Relaxed structures from a DFT study of an adlayer of C6H6 on Mo/N-terminated β-Mo2N(001)

They can include metastable forms and reference structures, such as a clean host or a free molecule. Learned potentials proposed many of the starting structures, and made any amorphous part.

A slab (C30H30Mo108N54), relaxed in rev-vdW-DF2 with the first 108 atoms held:
222
Lattice="12.7318 0 0 0 12.7318 0 0 0 30" pbc="T T F"
Mo 2.132 0 6
Mo 6.376 0 6
Mo 10.62 0 6
Mo 2.132 4.244 6
Mo 6.376 4.244 6
Mo 10.62 4.244 6
Mo 2.132 8.488 6
Mo 6.376 8.488 6
Mo 10.62 8.488 6
N 0.01 0 6.094
N 4.254 0 6.094
N 8.498 0 6.094
N 0.01 4.244 6.094
N 4.254 4.244 6.094
N 8.498 4.244 6.094
N 0.01 8.488 6.094
N 4.254 8.488 6.094
N 8.498 8.488 6.094
Mo 0.01 2.122 6.189
Mo 4.254 2.122 6.189
Mo 8.498 2.122 6.189
Mo 0.01 6.366 6.189
Mo 4.254 6.366 6.189
Mo 8.498 6.366 6.189
Mo 0.01 10.61 6.189
Mo 4.254 10.61 6.189
Mo 8.498 10.61 6.189
Mo 2.132 2.122 7.997
Mo 6.376 2.122 7.997
Mo 10.62 2.122 7.997
Mo 2.132 6.366 7.997
Mo 6.376 6.366 7.997
Mo 10.62 6.366 7.997
Mo 2.132 10.61 7.997
Mo 6.376 10.61 7.997
Mo 10.62 10.61 7.997
N 2.132 0 8.091
N 6.376 0 8.091
N 10.62 0 8.091
N 2.132 4.244 8.091
N 6.376 4.244 8.091
N 10.62 4.244 8.091
N 2.132 8.488 8.091
N 6.376 8.488 8.091
N 10.62 8.488 8.091
Mo 0.01 0 8.185
Mo 4.254 0 8.185
Mo 8.498 0 8.185
Mo 0.01 4.244 8.185
Mo 4.254 4.244 8.185
Mo 8.498 4.244 8.185
Mo 0.01 8.488 8.185
Mo 4.254 8.488 8.185
Mo 8.498 8.488 8.185
Mo 0.01 2.122 9.993
Mo 4.254 2.122 9.993
Mo 8.498 2.122 9.993
Mo 0.01 6.366 9.993
Mo 4.254 6.366 9.993
Mo 8.498 6.366 9.993
Mo 0.01 10.61 9.993
Mo 4.254 10.61 9.993
Mo 8.498 10.61 9.993
N 2.132 2.122 10.088
N 6.376 2.122 10.088
N 10.62 2.122 10.088
N 2.132 6.366 10.088
N 6.376 6.366 10.088
N 10.62 6.366 10.088
N 2.132 10.61 10.088
N 6.376 10.61 10.088
N 10.62 10.61 10.088
Mo 2.132 0 10.182
Mo 6.376 0 10.182
Mo 10.62 0 10.182
Mo 2.132 4.244 10.182
Mo 6.376 4.244 10.182
Mo 10.62 4.244 10.182
Mo 2.132 8.488 10.182
Mo 6.376 8.488 10.182
Mo 10.62 8.488 10.182
Mo 0.01 0 11.99
Mo 4.254 0 11.99
Mo 8.498 0 11.99
Mo 0.01 4.244 11.99
Mo 4.254 4.244 11.99
Mo 8.498 4.244 11.99
Mo 0.01 8.488 11.99
Mo 4.254 8.488 11.99
Mo 8.498 8.488 11.99
N 0.01 2.122 12.084
N 4.254 2.122 12.084
N 8.498 2.122 12.084
N 0.01 6.366 12.084
N 4.254 6.366 12.084
N 8.498 6.366 12.084
N 0.01 10.61 12.084
N 4.254 10.61 12.084
N 8.498 10.61 12.084
Mo 2.132 2.122 12.178
Mo 6.376 2.122 12.178
Mo 10.62 2.122 12.178
Mo 2.132 6.366 12.178
Mo 6.376 6.366 12.178
Mo 10.62 6.366 12.178
Mo 2.132 10.61 12.178
Mo 6.376 10.61 12.178
Mo 10.62 10.61 12.178
Mo 2.139 0.001 13.923
N 12.73 0.001 14.027
N 0.016 4.22 13.998
N 4.245 4.229 14.024
N 8.497 4.247 14.003
N 4.245 8.488 14.022
Mo 6.381 8.49 14.05
N 8.502 8.477 14.011
N 4.263 12.729 14.033
N 8.496 0.008 14.101
Mo 2.126 4.229 14.137
Mo 6.37 4.236 14.066
Mo 10.621 4.248 14.09
N 0.005 8.484 14.104
Mo 12.715 6.332 14.233
Mo 8.458 6.351 14.239
Mo 2.133 8.505 14.163
Mo 10.605 8.525 14.163
Mo 0.029 10.606 14.246
Mo 8.477 10.611 14.221
Mo 6.348 12.724 14.209
Mo 10.642 12.725 14.193
Mo 0.02 2.135 14.266
Mo 4.239 2.129 14.274
Mo 8.494 2.13 14.273
Mo 4.247 6.362 14.263
Mo 4.247 10.589 14.279
Mo 6.312 6.353 15.949
N 2.15 12.729 15.927
Mo 2.138 2.073 15.995
Mo 6.449 2.134 16.005
Mo 10.557 2.164 15.996
Mo 2.201 6.383 16.001
Mo 10.674 6.388 15.953
Mo 2.118 10.65 15.995
Mo 6.459 10.573 15.983
N 6.356 4.231 16.126
Mo 4.22 4.309 16.09
Mo 8.506 4.254 16.068
Mo 12.698 4.313 16.117
Mo 12.717 8.287 16.136
Mo 4.219 8.446 16.093
N 6.344 8.45 16.109
Mo 8.495 8.56 16.107
Mo 10.529 10.618 16.117
Mo 0.008 12.721 16.087
Mo 4.284 12.721 16.098
N 2.086 4.213 16.236
N 10.614 4.289 16.165
Mo 8.531 12.672 16.157
N 10.662 0.053 16.304
N 2.09 8.521 16.269
N 10.614 8.511 16.261
N 6.388 12.694 16.334
C 12.106 6.546 17.758
C 7.973 9.892 17.828
C 8.963 10.964 17.821
H 10.93 6.493 17.901
H 6.895 10.215 18.019
C 2.133 1.483 18.171
C 7.076 2.375 18.199
C 10.023 2.378 18.218
H 0.985 5.143 18.194
C 12.618 5.158 18.153
C 5.764 6.334 18.16
C 2.836 6.497 18.186
C 2.175 11.254 18.172
H 8.531 11.918 18.152
C 0.893 0.691 18.277
C 3.391 0.726 18.298
C 0.921 12.011 18.281
C 3.415 12.046 18.297
C 7.87 3.613 18.376
C 9.248 3.614 18.39
C 4.91 5.143 18.375
C 3.536 5.236 18.411
C 5.056 7.595 18.41
C 3.683 7.683 18.397
C 8.341 8.616 18.415
C 10.292 10.722 18.387
H 12.711 8.632 18.466
C 7.859 1.191 18.551
C 9.238 1.205 18.577
H 0.046 11.467 18.638
H -0.001 1.197 18.651
H 4.27 1.262 18.665
H 2.109 2.438 18.713
H 6.1 2.4 18.709
H 11.019 2.409 18.677
H 5.369 4.22 18.727
H 2.958 4.369 18.744
H 7.367 4.521 18.697
H 9.775 4.524 18.691
H 6.732 6.274 18.677
H 1.894 6.582 18.735
C 12.517 7.571 18.745
H 7.551 7.919 18.673
H 5.628 8.466 18.736
H 2.175 10.303 18.72
H 4.307 11.539 18.677
H 10.852 11.611 18.686
H 3.208 8.598 18.757
H 7.313 0.336 18.959
H 9.776 0.359 19.001
C 9.537 8.547 19.216
C 10.444 9.566 19.229
C 12.228 4.85 19.553
H 9.691 7.664 19.843
H 12.111 3.816 19.897
H 11.292 9.537 19.911
C 12.586 7.21 20.058
C 12.223 5.867 20.463
H 0.143 7.937 20.822
H 12.039 5.668 21.52

A slab (C30H30Mo108N54), relaxed in rev-vdW-DF2 with the first 108 atoms held:
222
Lattice="12.7318 0 0 0 12.7318 0 0 0 30" pbc="T T F"
Mo 2.132 0 6
Mo 6.376 0 6
Mo 10.62 0 6
Mo 2.132 4.244 6
Mo 6.376 4.244 6
Mo 10.62 4.244 6
Mo 2.132 8.488 6
Mo 6.376 8.488 6
Mo 10.62 8.488 6
N 0.01 0 6.094
N 4.254 0 6.094
N 8.498 0 6.094
N 0.01 4.244 6.094
N 4.254 4.244 6.094
N 8.498 4.244 6.094
N 0.01 8.488 6.094
N 4.254 8.488 6.094
N 8.498 8.488 6.094
Mo 0.01 2.122 6.189
Mo 4.254 2.122 6.189
Mo 8.498 2.122 6.189
Mo 0.01 6.366 6.189
Mo 4.254 6.366 6.189
Mo 8.498 6.366 6.189
Mo 0.01 10.61 6.189
Mo 4.254 10.61 6.189
Mo 8.498 10.61 6.189
Mo 2.132 2.122 7.997
Mo 6.376 2.122 7.997
Mo 10.62 2.122 7.997
Mo 2.132 6.366 7.997
Mo 6.376 6.366 7.997
Mo 10.62 6.366 7.997
Mo 2.132 10.61 7.997
Mo 6.376 10.61 7.997
Mo 10.62 10.61 7.997
N 2.132 0 8.091
N 6.376 0 8.091
N 10.62 0 8.091
N 2.132 4.244 8.091
N 6.376 4.244 8.091
N 10.62 4.244 8.091
N 2.132 8.488 8.091
N 6.376 8.488 8.091
N 10.62 8.488 8.091
Mo 0.01 0 8.185
Mo 4.254 0 8.185
Mo 8.498 0 8.185
Mo 0.01 4.244 8.185
Mo 4.254 4.244 8.185
Mo 8.498 4.244 8.185
Mo 0.01 8.488 8.185
Mo 4.254 8.488 8.185
Mo 8.498 8.488 8.185
Mo 0.01 2.122 9.993
Mo 4.254 2.122 9.993
Mo 8.498 2.122 9.993
Mo 0.01 6.366 9.993
Mo 4.254 6.366 9.993
Mo 8.498 6.366 9.993
Mo 0.01 10.61 9.993
Mo 4.254 10.61 9.993
Mo 8.498 10.61 9.993
N 2.132 2.122 10.088
N 6.376 2.122 10.088
N 10.62 2.122 10.088
N 2.132 6.366 10.088
N 6.376 6.366 10.088
N 10.62 6.366 10.088
N 2.132 10.61 10.088
N 6.376 10.61 10.088
N 10.62 10.61 10.088
Mo 2.132 0 10.182
Mo 6.376 0 10.182
Mo 10.62 0 10.182
Mo 2.132 4.244 10.182
Mo 6.376 4.244 10.182
Mo 10.62 4.244 10.182
Mo 2.132 8.488 10.182
Mo 6.376 8.488 10.182
Mo 10.62 8.488 10.182
Mo 0.01 0 11.99
Mo 4.254 0 11.99
Mo 8.498 0 11.99
Mo 0.01 4.244 11.99
Mo 4.254 4.244 11.99
Mo 8.498 4.244 11.99
Mo 0.01 8.488 11.99
Mo 4.254 8.488 11.99
Mo 8.498 8.488 11.99
N 0.01 2.122 12.084
N 4.254 2.122 12.084
N 8.498 2.122 12.084
N 0.01 6.366 12.084
N 4.254 6.366 12.084
N 8.498 6.366 12.084
N 0.01 10.61 12.084
N 4.254 10.61 12.084
N 8.498 10.61 12.084
Mo 2.132 2.122 12.178
Mo 6.376 2.122 12.178
Mo 10.62 2.122 12.178
Mo 2.132 6.366 12.178
Mo 6.376 6.366 12.178
Mo 10.62 6.366 12.178
Mo 2.132 10.61 12.178
Mo 6.376 10.61 12.178
Mo 10.62 10.61 12.178
Mo 2.141 4.232 13.923
N 0.002 4.233 14.025
N 4.272 4.213 14.018
N 8.504 4.253 14.04
N 0.033 8.496 14.016
N 4.241 8.459 14.007
Mo 6.359 8.505 14.029
Mo 10.634 8.523 14.008
N 4.24 12.724 14.05
N 8.495 12.723 14.022
N 0.026 0 14.052
Mo 6.362 0.006 14.124
Mo 2.146 8.488 14.134
N 8.494 8.5 14.119
Mo 10.627 12.722 14.124
Mo 8.53 2.142 14.215
Mo 6.365 4.244 14.184
Mo 10.632 4.276 14.179
Mo 0.042 6.346 14.221
Mo 4.244 6.328 14.239
Mo 4.266 10.61 14.232
Mo 8.504 10.601 14.238
Mo 2.134 12.727 14.231
Mo 0.051 2.112 14.28
Mo 4.233 2.096 14.268
Mo 8.514 6.378 14.256
Mo 12.713 10.606 14.257
N 2.16 4.209 15.928
Mo 8.459 0.124 16.043
Mo 2.124 2.149 16.012
Mo 10.563 2.13 15.97
Mo 2.133 6.282 15.993
Mo 6.473 6.379 15.955
Mo 10.454 6.455 16.029
Mo 0.02 8.388 15.989
Mo 4.215 8.52 16.03
Mo 6.277 10.61 15.961
Mo 10.638 10.62 16.037
Mo 6.486 2.152 16.093
Mo 4.296 4.202 16.076
Mo 0.008 4.274 16.087
N 6.323 8.527 16.109
N 10.647 8.543 16.067
Mo 2.225 10.528 16.122
Mo 12.711 12.59 16.139
N 6.345 0.007 16.211
N 10.58 0.052 16.201
Mo 8.619 4.089 16.159
Mo 8.439 8.338 16.23
Mo 4.227 12.541 16.201
N 6.436 4.293 16.289
N 10.703 4.32 16.308
N 2.07 8.384 16.263
N 2.086 12.703 16.361
C 7.976 1.662 17.799
C 9.084 2.626 17.806
H 7.37 5.99 17.821
H 9.374 8.387 17.81
C 3.787 9.912 17.775
C 4.789 10.978 17.781
C 9.299 7.142 17.943
H 10.127 2.191 17.97
C 7.791 7.028 17.965
H 4.18 8.844 18.012
H 5.877 10.648 17.967
H 8.222 0.586 18.082
H 0.238 10.509 18.08
C 12.131 11.198 18.13
C 1.99 2.769 18.186
C 2.256 5.709 18.168
C 3.29 3.421 18.304
C 0.805 3.648 18.273
C 3.437 4.825 18.281
C 0.947 5.056 18.282
C 6.71 2.117 18.368
C 2.51 10.157 18.429
C 10.83 10.629 18.399
C 8.908 3.92 18.455
H 10.759 9.542 18.49
C 4.476 12.224 18.476
C 12.4 12.555 18.543
H 0.707 0.145 18.641
H 5.982 1.359 18.625
H 4.132 2.801 18.61
H 0.105 5.663 18.623
H 1.916 1.808 18.707
H 12.61 3.224 18.668
H 9.808 4.487 18.697
H 4.368 5.255 18.665
H 2.342 6.67 18.693
H 1.918 9.266 18.663
H 5.35 0.026 18.836
H 6.064 7.869 19.042
C 7.151 7.729 19.063
C 9.858 11.408 19.061
C 11.401 0.539 19.225
C 6.678 3.293 19.2
C 7.74 4.146 19.264
C 9.93 7.169 19.286
H 8.907 10.938 19.329
C 2.405 11.264 19.35
H 10.973 6.86 19.4
C 3.338 12.257 19.363
C 10.146 12.71 19.481
H 11.645 1.518 19.646
H 5.794 3.471 19.817
H 7.726 5.007 19.934
H 3.265 0.347 20.081
H 9.408 0.544 20.052
H 1.572 11.277 20.054
C 7.86 8.079 20.186
C 9.222 7.658 20.346
H 7.352 8.575 21.015
H 9.687 7.729 21.333

A slab (C36H36Mo108N54), relaxed in rev-vdW-DF2 with the first 108 atoms held:
234
Lattice="12.7318 0 0 0 12.7318 0 0 0 30" pbc="T T F"
Mo 2.132 0 6
Mo 6.376 0 6
Mo 10.62 0 6
Mo 2.132 4.244 6
Mo 6.376 4.244 6
Mo 10.62 4.244 6
Mo 2.132 8.488 6
Mo 6.376 8.488 6
Mo 10.62 8.488 6
N 0.01 0 6.094
N 4.254 0 6.094
N 8.498 0 6.094
N 0.01 4.244 6.094
N 4.254 4.244 6.094
N 8.498 4.244 6.094
N 0.01 8.488 6.094
N 4.254 8.488 6.094
N 8.498 8.488 6.094
Mo 0.01 2.122 6.189
Mo 4.254 2.122 6.189
Mo 8.498 2.122 6.189
Mo 0.01 6.366 6.189
Mo 4.254 6.366 6.189
Mo 8.498 6.366 6.189
Mo 0.01 10.61 6.189
Mo 4.254 10.61 6.189
Mo 8.498 10.61 6.189
Mo 2.132 2.122 7.997
Mo 6.376 2.122 7.997
Mo 10.62 2.122 7.997
Mo 2.132 6.366 7.997
Mo 6.376 6.366 7.997
Mo 10.62 6.366 7.997
Mo 2.132 10.61 7.997
Mo 6.376 10.61 7.997
Mo 10.62 10.61 7.997
N 2.132 0 8.091
N 6.376 0 8.091
N 10.62 0 8.091
N 2.132 4.244 8.091
N 6.376 4.244 8.091
N 10.62 4.244 8.091
N 2.132 8.488 8.091
N 6.376 8.488 8.091
N 10.62 8.488 8.091
Mo 0.01 0 8.185
Mo 4.254 0 8.185
Mo 8.498 0 8.185
Mo 0.01 4.244 8.185
Mo 4.254 4.244 8.185
Mo 8.498 4.244 8.185
Mo 0.01 8.488 8.185
Mo 4.254 8.488 8.185
Mo 8.498 8.488 8.185
Mo 0.01 2.122 9.993
Mo 4.254 2.122 9.993
Mo 8.498 2.122 9.993
Mo 0.01 6.366 9.993
Mo 4.254 6.366 9.993
Mo 8.498 6.366 9.993
Mo 0.01 10.61 9.993
Mo 4.254 10.61 9.993
Mo 8.498 10.61 9.993
N 2.132 2.122 10.088
N 6.376 2.122 10.088
N 10.62 2.122 10.088
N 2.132 6.366 10.088
N 6.376 6.366 10.088
N 10.62 6.366 10.088
N 2.132 10.61 10.088
N 6.376 10.61 10.088
N 10.62 10.61 10.088
Mo 2.132 0 10.182
Mo 6.376 0 10.182
Mo 10.62 0 10.182
Mo 2.132 4.244 10.182
Mo 6.376 4.244 10.182
Mo 10.62 4.244 10.182
Mo 2.132 8.488 10.182
Mo 6.376 8.488 10.182
Mo 10.62 8.488 10.182
Mo 0.01 0 11.99
Mo 4.254 0 11.99
Mo 8.498 0 11.99
Mo 0.01 4.244 11.99
Mo 4.254 4.244 11.99
Mo 8.498 4.244 11.99
Mo 0.01 8.488 11.99
Mo 4.254 8.488 11.99
Mo 8.498 8.488 11.99
N 0.01 2.122 12.084
N 4.254 2.122 12.084
N 8.498 2.122 12.084
N 0.01 6.366 12.084
N 4.254 6.366 12.084
N 8.498 6.366 12.084
N 0.01 10.61 12.084
N 4.254 10.61 12.084
N 8.498 10.61 12.084
Mo 2.132 2.122 12.178
Mo 6.376 2.122 12.178
Mo 10.62 2.122 12.178
Mo 2.132 6.366 12.178
Mo 6.376 6.366 12.178
Mo 10.62 6.366 12.178
Mo 2.132 10.61 12.178
Mo 6.376 10.61 12.178
Mo 10.62 10.61 12.178
Mo 6.376 0 13.91
Mo 10.62 4.244 13.91
Mo 2.132 8.488 13.91
N 4.248 0.004 14.041
N 0.016 4.242 14.041
N 8.492 4.248 14.041
N 0.004 8.492 14.041
N 4.26 8.486 14.041
N 8.504 12.729 14.041
N 0.01 0.001 14.074
N 4.254 4.244 14.074
N 8.498 8.488 14.074
Mo 2.161 0.021 14.193
Mo 2.101 4.228 14.196
Mo 6.405 4.265 14.193
Mo 6.345 8.472 14.196
Mo 10.649 8.509 14.193
Mo 10.589 12.716 14.196
Mo 0.046 2.12 14.276
Mo 4.215 2.124 14.274
Mo 8.499 2.122 14.263
Mo 0.011 6.366 14.263
Mo 4.29 6.365 14.276
Mo 8.459 6.367 14.274
Mo 4.255 10.61 14.263
Mo 8.534 10.608 14.276
Mo 12.703 10.611 14.274
N 6.375 0 15.915
N 10.619 4.244 15.915
N 2.131 8.488 15.915
Mo 2.136 2.123 16.003
Mo 6.37 2.069 15.991
Mo 10.623 2.177 16.001
Mo 10.614 6.313 15.991
Mo 2.135 6.421 16.001
Mo 6.38 6.367 16.003
Mo 2.126 10.557 15.991
Mo 10.624 10.611 16.003
Mo 6.379 10.665 16
Mo 0.012 -0.001 16.07
Mo 4.206 0.006 16.103
Mo 0.054 4.238 16.104
Mo 4.257 4.243 16.07
Mo 8.45 4.25 16.103
Mo 4.298 8.482 16.104
Mo 8.5 8.487 16.07
Mo 12.694 8.494 16.103
Mo 8.542 12.726 16.104
N 2.1 0.012 16.37
N 2.161 4.231 16.37
N 6.345 4.256 16.37
N 6.405 8.475 16.37
N 10.589 8.5 16.37
N 10.649 12.719 16.37
C 6.444 1.49 18.147
C 10.688 5.734 18.147
C 2.2 9.978 18.147
H 12.474 0.808 18.23
C 10.544 2.783 18.163
H 3.99 5.053 18.229
C 2.056 7.028 18.163
H 8.233 9.297 18.229
C 6.3 11.271 18.163
C 7.659 0.658 18.266
C 5.164 0.789 18.281
C 11.824 3.493 18.295
C 9.327 3.622 18.269
C 11.902 4.902 18.267
C 9.408 5.032 18.281
C 3.337 7.737 18.296
C 0.839 7.867 18.268
C 3.415 9.146 18.267
C 0.92 9.277 18.281
C 7.58 11.981 18.295
C 5.083 12.111 18.269
H 8.558 1.12 18.676
H 4.315 1.367 18.652
H 10.496 1.843 18.726
H 6.482 2.453 18.665
H 12.674 2.936 18.699
H 8.427 3.167 18.687
H 0.07 5.365 18.677
H 8.558 5.61 18.652
H 2.008 6.087 18.726
H 10.726 6.697 18.665
H 4.186 7.18 18.7
H 12.671 7.411 18.687
H 4.314 9.609 18.676
H 0.071 9.854 18.652
H 6.252 10.331 18.726
H 2.239 10.941 18.664
H 8.43 11.424 18.699
H 4.183 11.655 18.687
C 12.679 0.184 19.119
C 4.191 4.428 19.118
C 8.435 8.672 19.119
H 2.004 0.823 19.247
H 2.176 3.659 19.216
H 6.421 7.9 19.218
H 10.665 12.143 19.223
H 6.249 5.064 19.252
H 10.492 9.312 19.252
C 1.204 0.248 19.721
C 3.157 3.69 19.698
C 5.446 4.49 19.723
C 7.402 7.932 19.7
C 9.69 8.736 19.723
C 11.648 12.176 19.703
C 3.385 3.006 20.893
C 5.674 3.802 20.916
C 7.633 7.249 20.895
C 9.919 8.049 20.916
C 11.881 11.493 20.898
C 1.436 12.294 20.914
H 2.58 2.43 21.353
H 6.659 3.837 21.387
H 6.829 6.671 21.355
H 10.905 8.086 21.386
H 11.078 10.916 21.36
H 2.422 12.331 21.381
C 4.644 3.061 21.499
C 8.891 7.305 21.5
C 0.409 11.55 21.5
H 4.823 2.52 22.43
H 9.072 6.765 22.43
H 0.592 11.01 22.43

A slab (C36H36Mo108N54), relaxed in rev-vdW-DF2 with the first 108 atoms held:
234
Lattice="12.7318 0 0 0 12.7318 0 0 0 30" pbc="T T F"
Mo 2.132 0 6
Mo 6.376 0 6
Mo 10.62 0 6
Mo 2.132 4.244 6
Mo 6.376 4.244 6
Mo 10.62 4.244 6
Mo 2.132 8.488 6
Mo 6.376 8.488 6
Mo 10.62 8.488 6
N 0.01 0 6.094
N 4.254 0 6.094
N 8.498 0 6.094
N 0.01 4.244 6.094
N 4.254 4.244 6.094
N 8.498 4.244 6.094
N 0.01 8.488 6.094
N 4.254 8.488 6.094
N 8.498 8.488 6.094
Mo 0.01 2.122 6.189
Mo 4.254 2.122 6.189
Mo 8.498 2.122 6.189
Mo 0.01 6.366 6.189
Mo 4.254 6.366 6.189
Mo 8.498 6.366 6.189
Mo 0.01 10.61 6.189
Mo 4.254 10.61 6.189
Mo 8.498 10.61 6.189
Mo 2.132 2.122 7.997
Mo 6.376 2.122 7.997
Mo 10.62 2.122 7.997
Mo 2.132 6.366 7.997
Mo 6.376 6.366 7.997
Mo 10.62 6.366 7.997
Mo 2.132 10.61 7.997
Mo 6.376 10.61 7.997
Mo 10.62 10.61 7.997
N 2.132 0 8.091
N 6.376 0 8.091
N 10.62 0 8.091
N 2.132 4.244 8.091
N 6.376 4.244 8.091
N 10.62 4.244 8.091
N 2.132 8.488 8.091
N 6.376 8.488 8.091
N 10.62 8.488 8.091
Mo 0.01 0 8.185
Mo 4.254 0 8.185
Mo 8.498 0 8.185
Mo 0.01 4.244 8.185
Mo 4.254 4.244 8.185
Mo 8.498 4.244 8.185
Mo 0.01 8.488 8.185
Mo 4.254 8.488 8.185
Mo 8.498 8.488 8.185
Mo 0.01 2.122 9.993
Mo 4.254 2.122 9.993
Mo 8.498 2.122 9.993
Mo 0.01 6.366 9.993
Mo 4.254 6.366 9.993
Mo 8.498 6.366 9.993
Mo 0.01 10.61 9.993
Mo 4.254 10.61 9.993
Mo 8.498 10.61 9.993
N 2.132 2.122 10.088
N 6.376 2.122 10.088
N 10.62 2.122 10.088
N 2.132 6.366 10.088
N 6.376 6.366 10.088
N 10.62 6.366 10.088
N 2.132 10.61 10.088
N 6.376 10.61 10.088
N 10.62 10.61 10.088
Mo 2.132 0 10.182
Mo 6.376 0 10.182
Mo 10.62 0 10.182
Mo 2.132 4.244 10.182
Mo 6.376 4.244 10.182
Mo 10.62 4.244 10.182
Mo 2.132 8.488 10.182
Mo 6.376 8.488 10.182
Mo 10.62 8.488 10.182
Mo 0.01 0 11.99
Mo 4.254 0 11.99
Mo 8.498 0 11.99
Mo 0.01 4.244 11.99
Mo 4.254 4.244 11.99
Mo 8.498 4.244 11.99
Mo 0.01 8.488 11.99
Mo 4.254 8.488 11.99
Mo 8.498 8.488 11.99
N 0.01 2.122 12.084
N 4.254 2.122 12.084
N 8.498 2.122 12.084
N 0.01 6.366 12.084
N 4.254 6.366 12.084
N 8.498 6.366 12.084
N 0.01 10.61 12.084
N 4.254 10.61 12.084
N 8.498 10.61 12.084
Mo 2.132 2.122 12.178
Mo 6.376 2.122 12.178
Mo 10.62 2.122 12.178
Mo 2.132 6.366 12.178
Mo 6.376 6.366 12.178
Mo 10.62 6.366 12.178
Mo 2.132 10.61 12.178
Mo 6.376 10.61 12.178
Mo 10.62 10.61 12.178
Mo 6.376 0 13.91
Mo 10.62 4.244 13.91
Mo 2.132 8.488 13.91
N 4.248 0.004 14.041
N 0.016 4.242 14.041
N 8.492 4.247 14.041
N 0.004 8.491 14.041
N 4.26 8.485 14.041
N 8.504 12.729 14.041
N 0.01 0.001 14.075
N 4.254 4.244 14.075
N 8.498 8.488 14.074
Mo 2.161 0.021 14.192
Mo 2.101 4.228 14.195
Mo 6.405 4.265 14.192
Mo 6.345 8.472 14.195
Mo 10.649 8.509 14.193
Mo 10.589 12.716 14.196
Mo 0.046 2.121 14.276
Mo 4.216 2.123 14.274
Mo 8.499 2.122 14.263
Mo 0.011 6.366 14.263
Mo 4.29 6.365 14.276
Mo 8.46 6.367 14.274
Mo 4.255 10.61 14.263
Mo 8.534 10.609 14.276
Mo 12.704 10.611 14.274
N 6.374 0.001 15.915
N 10.618 4.244 15.915
N 2.131 8.488 15.915
Mo 2.136 2.123 16.002
Mo 6.37 2.069 15.992
Mo 10.623 2.177 16.001
Mo 10.614 6.313 15.992
Mo 2.135 6.42 16.001
Mo 6.38 6.367 16.001
Mo 2.126 10.556 15.992
Mo 10.624 10.611 16.002
Mo 6.379 10.665 16.001
Mo 0.012 -0.001 16.071
Mo 4.206 0.005 16.102
Mo 0.054 4.238 16.104
Mo 4.256 4.243 16.07
Mo 8.45 4.249 16.102
Mo 4.298 8.482 16.104
Mo 8.5 8.487 16.07
Mo 12.694 8.493 16.102
Mo 8.542 12.726 16.105
N 2.1 0.013 16.368
N 2.161 4.231 16.37
N 6.344 4.256 16.368
N 6.405 8.475 16.37
N 10.589 8.5 16.369
N 10.649 12.719 16.37
C 6.442 1.489 18.148
C 10.686 5.734 18.148
C 2.198 9.977 18.148
H 12.451 0.815 18.22
C 10.545 2.784 18.164
H 3.957 5.052 18.228
C 2.059 7.027 18.164
H 8.223 9.3 18.222
C 6.302 11.271 18.164
C 7.657 0.659 18.268
C 5.162 0.787 18.281
C 11.825 3.495 18.296
C 9.327 3.622 18.27
C 11.901 4.903 18.268
C 9.407 5.032 18.281
C 3.338 7.738 18.296
C 0.84 7.864 18.269
C 3.414 9.146 18.268
C 0.919 9.274 18.281
C 7.581 11.983 18.296
C 5.084 12.109 18.269
H 8.556 1.124 18.676
H 4.313 1.364 18.652
H 10.496 1.843 18.726
H 6.479 2.453 18.665
H 12.676 2.939 18.698
H 8.428 3.165 18.687
H 0.069 5.367 18.676
H 8.558 5.61 18.653
H 2.01 6.085 18.726
H 10.724 6.698 18.665
H 4.189 7.183 18.698
H 12.673 7.406 18.686
H 4.313 9.611 18.677
H 0.069 9.851 18.652
H 6.254 10.33 18.726
H 2.235 10.94 18.666
H 8.432 11.428 18.698
H 4.184 11.651 18.686
C 12.684 0.199 19.107
C 4.197 4.44 19.116
C 8.44 8.682 19.113
H 1.998 0.882 19.193
H 6.242 5.125 19.189
H 6.43 7.9 19.241
H 10.494 9.334 19.218
H 2.202 3.628 19.277
H 10.688 12.119 19.253
C 1.219 0.292 19.685
C 3.196 3.682 19.729
C 5.467 4.535 19.686
C 7.417 7.941 19.71
C 9.701 8.757 19.702
C 11.68 12.172 19.712
C 3.474 3.011 20.921
C 5.744 3.858 20.875
C 7.665 7.267 20.907
C 9.948 8.078 20.897
C 11.949 11.499 20.905
C 1.488 12.346 20.875
H 6.741 3.917 21.317
H 2.482 12.402 21.323
H 2.696 2.42 21.407
H 6.869 6.689 21.381
H 10.938 8.12 21.355
H 11.167 10.907 21.385
C 4.748 3.096 21.489
C 8.93 7.333 21.496
C 0.488 11.583 21.482
H 4.965 2.563 22.417
H 9.123 6.799 22.428
H 0.699 11.049 22.41
